Relaxed surfaces of Y8W11O46 (P2)

Miller indices refer to the conventional cell with roughly a = 7.6 Å, b = 11.3 Å, c = 11.3 Å, beta = 109.6°. A slab's termination, or an adsorbate's site, needn't be the most stable one. Unless it was free, the lattice is the bulk crystal's, which may come from another functional.

A (001) slab (92 O, 22 W and 16 Y atoms, net moment 8 μB), relaxed in r2SCAN+U with the first 33 atoms held:
130
Lattice="11.3563 0 0 0 15.2066 0 0 0 26.01" pbc="T T F"
O 4.639 13.065 6.013
O 6.054 5.306 6.531
W 7.694 4.688 6.67
O 3.733 2.108 6.942
O 9.221 5.773 6.85
O 3.63 9.508 6.93
O 9.451 13.421 6.865
O 8.016 3.128 7.479
O 8.049 10.857 7.872
O 2.391 6.892 8.02
O 2.392 14.727 8.035
O 10.905 4.093 8.121
Y 4.364 5.735 8.147
Y 4.261 13.334 8.063
O 5.305 0.269 8.22
O 5.311 7.833 8.23
Y 9.863 9.629 8.248
O 10.922 11.625 8.206
Y 9.86 1.826 8.26
O 10.817 7.441 8.421
W 4.438 9.529 8.435
W 10.14 13.361 8.428
O 8.135 0.403 8.463
W 4.472 1.931 8.473
O 2.485 4.199 8.472
W 10.181 5.757 8.511
O 8.142 7.981 8.465
O 5.168 11.229 8.549
O 2.485 11.76 8.465
O 10.838 15.112 8.514
O 5.204 3.672 8.659
O 0.491 2.193 9.384
O 0.519 9.728 9.411
O 3.153 1.589 9.621
W 1.203 3.869 9.605
O 6.227 6.01 9.642
W 1.19 11.474 9.601
O 8.818 13.025 9.561
O 6.178 13.613 9.589
W 6.904 0.097 9.691
O 8.93 5.486 9.689
W 6.914 7.738 9.7
O 3.192 9.154 9.659
O 0.374 5.578 9.835
O 0.434 13.171 9.844
Y 7.075 11.512 9.944
Y 1.413 0.081 9.981
O 6.133 1.762 9.967
Y 7.039 3.856 10.016
Y 1.456 7.737 9.974
O 6.136 9.365 9.955
O 8.961 2.551 10.089
O 9.003 10.035 10.206
O 3.389 6.053 10.303
O 3.304 13.71 10.353
O 7.799 0.129 11.243
O 10.714 0.685 11.238
O 1.905 3.778 11.224
O 1.843 11.305 11.241
O 7.861 7.776 11.256
O 10.773 8.105 11.32
O 5.323 11.844 11.449
O 5.362 4.216 11.496
W 9.676 1.995 11.727
W 4.378 5.676 11.742
W 9.674 9.388 11.783
W 4.315 13.28 11.76
O 5.343 7.15 11.982
O 5.29 14.723 12.11
O 10.779 3.271 12.207
O 7.89 3.62 12.207
O 7.81 11.223 12.247
O 1.832 0.065 12.269
O 1.922 7.598 12.3
O 10.723 10.678 12.306
O 3.384 5.303 13.18
O 3.293 12.839 13.157
O 8.987 1.347 13.289
O 6.129 2.009 13.448
Y 7.028 7.51 13.435
O 8.956 8.814 13.413
Y 1.459 3.635 13.545
O 6.135 9.591 13.524
Y 1.405 11.304 13.562
Y 7.076 15.087 13.58
O 3.192 2.224 13.744
W 6.913 3.613 13.744
O 0.37 5.812 13.672
O 0.426 13.409 13.669
O 6.227 5.35 13.842
O 8.912 5.923 13.818
W 6.893 11.277 13.792
W 1.229 7.491 13.921
O 3.095 9.736 13.889
O 6.206 12.982 13.935
O 8.827 13.589 13.946
W 1.182 15.095 13.907
O 0.519 1.635 14.123
O 0.508 9.155 14.179
O 5.193 7.683 14.809
O 5.184 0.201 14.995
W 4.382 1.864 15.031
O 8.126 3.356 14.993
W 10.164 5.628 14.993
W 4.462 9.419 14.987
O 8.132 10.989 15.009
O 2.522 14.834 14.994
O 10.818 3.938 15.116
O 2.499 7.12 15.064
O 10.827 11.504 15.057
W 10.103 13.24 15.128
Y 9.884 1.783 15.233
O 5.315 3.495 15.228
O 5.265 11.1 15.189
Y 4.375 5.621 15.331
Y 9.864 9.524 15.257
O 10.929 14.944 15.349
O 10.895 7.267 15.446
Y 4.269 13.258 15.425
O 2.442 4.427 15.505
O 2.409 11.884 15.524
O 8.069 0.549 15.641
O 8.035 8.255 16.068
O 3.501 1.912 16.491
O 9.138 5.581 16.603
O 3.824 9.262 16.563
O 9.361 13.184 16.662
W 7.608 6.678 16.821
O 5.977 6.013 16.976
O 4.669 13.522 17.465
